Relaxed point defects in HfTi2N2 (Immm)

Each is one defect in a periodic cell, named by the atoms that it adds and removes. Nearby atoms may have rearranged, and its site needn't be the most stable one. Unless it was free, the lattice is the bulk crystal's, which may come from another functional.

One interstitial N atom (Hf15N31Ti30), relaxed in r2SCAN with the lattice free:
76
Lattice="0 0 9.5867 -7.7751 -6.1775 -4.7934 7.7751 -6.1775 4.7934" pbc="T T T"
N -6.221 -6.179 -3.173
Ti -7.708 -6.179 -1.7
Ti -4.733 -6.179 -1.7
N -4.676 -8.255 -1.59
N -4.676 -4.103 -1.59
Hf -3.102 -8.347 -0.011
N -6.221 -6.179 -0.011
Hf -3.102 -4.011 -0.011
N -4.676 -8.255 1.569
N -1.563 -8.241 1.569
N 1.554 -8.231 1.566
N -4.676 -4.103 1.569
N -1.563 -4.118 1.569
N 1.554 -4.128 1.566
Ti -7.708 -6.179 1.678
Ti -4.733 -6.179 1.678
Ti -1.544 -10.306 1.801
Ti 1.554 -10.284 1.778
Ti -1.575 -6.179 1.776
Ti 1.554 -6.179 1.781
Ti -1.544 -2.052 1.801
Ti 1.554 -2.075 1.778
Ti -3.123 -8.23 2.971
Ti -0.011 -8.215 2.962
Ti 3.119 -8.215 2.962
Ti -3.123 -4.129 2.971
Ti -0.011 -4.143 2.962
Ti 3.119 -4.143 2.962
N 0.009 -10.281 3.203
N -6.221 -6.179 3.151
N -3.128 -6.179 3.178
N -0.01 -6.179 3.191
N 3.119 -6.179 3.191
N 0.009 -2.078 3.203
Hf -1.565 -10.189 4.783
Hf 1.554 -10.197 4.783
Hf -4.67 -6.179 4.783
Hf -1.562 -6.179 4.783
Hf 1.554 -6.179 4.783
Hf 4.671 -6.179 4.783
Hf -1.565 -2.17 4.783
Hf 1.554 -2.162 4.783
N 0.009 -10.281 6.362
N -3.128 -6.179 6.387
N -0.01 -6.179 6.374
N 3.119 -6.179 6.374
N 6.236 -6.179 6.387
N 0.009 -2.078 6.362
Ti -3.123 -8.23 6.594
Ti -0.011 -8.215 6.603
Ti 3.119 -8.215 6.603
Ti -3.123 -4.129 6.594
Ti -0.011 -4.143 6.603
Ti 3.119 -4.143 6.603
Ti -1.544 -10.306 7.764
Ti 1.554 -10.284 7.787
Ti -1.575 -6.179 7.789
Ti 1.554 -6.179 7.784
Ti 4.684 -6.179 7.789
Ti -1.544 -2.052 7.764
Ti 1.554 -2.075 7.787
N -1.563 -8.241 7.996
N 1.554 -8.231 7.999
N 4.672 -8.241 7.996
N -1.563 -4.118 7.996
N 1.554 -4.128 7.999
N 4.672 -4.118 7.996
Hf -0.005 -8.259 9.576
Hf 3.113 -8.259 9.576
Hf -0.005 -4.099 9.576
Hf 3.113 -4.099 9.576
Hf 0.003 -0.002 9.576
N 4.672 -8.241 11.156
N 4.672 -4.118 11.156
Ti 4.684 -6.179 11.363
N 6.236 -6.179 12.765
